Relaxed crystal structures

ScF3 (P6322), relaxed in r2SCAN:
{"group": "P6_322", "cell": {"a": 5.095, "c": 4.844}, "sites": [["Sc", "2c", "1/3", "2/3", 0.25], ["F", "6g", 0.3666, 0, 0]]}

ScF3 (P3121), relaxed in r2SCAN:
{"group": "P3_121", "cell": {"a": 4.483, "c": 8.753}, "sites": [["Sc", "3a", 0.6137, 0, "1/3"], ["F", "3a", 0.0443, 0, "1/3"], ["F", "6c", 0.3761, 0.7113, 0.5178]]}

ScF3 (P-62c), relaxed in r2SCAN:
{"group": "P-62c", "cell": {"a": 5.657, "c": 10.176}, "sites": [["Sc", "4f", "1/3", "2/3", 0.1078], ["F", "6g", 0.4277, 0, 0], ["F", "6h", 0.6079, 0.8963, 0.25]]}

ScF3 (P2221), relaxed in r2SCAN:
{"group": "P222_1", "cell": {"a": 6.223, "b": 3.948, "c": 4.012}, "sites": [["Sc", "2a", 0.2381, 0, 0], ["F", "2a", 0.8789, 0, 0], ["F", "2b", 0.1741, 0.5, 0], ["F", "2d", 0.5, 0.1776, 0.25]]}
